Relaxed crystal structures

MnPd3O8 (P2/m), relaxed in r2SCAN:
{"group": "P2/m", "cell": {"a": 4.414, "b": 6.068, "c": 4.542, "beta": 90.02}, "sites": [["Mn", "1a", 0, 0, 0], ["Pd", "1b", 0, 0.5, 0], ["Pd", "2l", 0.5, 0.2475, 0.5], ["O", "2m", 0.2587, 0, 0.336], ["O", "2n", 0.258, 0.5, 0.3547], ["O", "4o", 0.7719, 0.239, 0.1508]]}
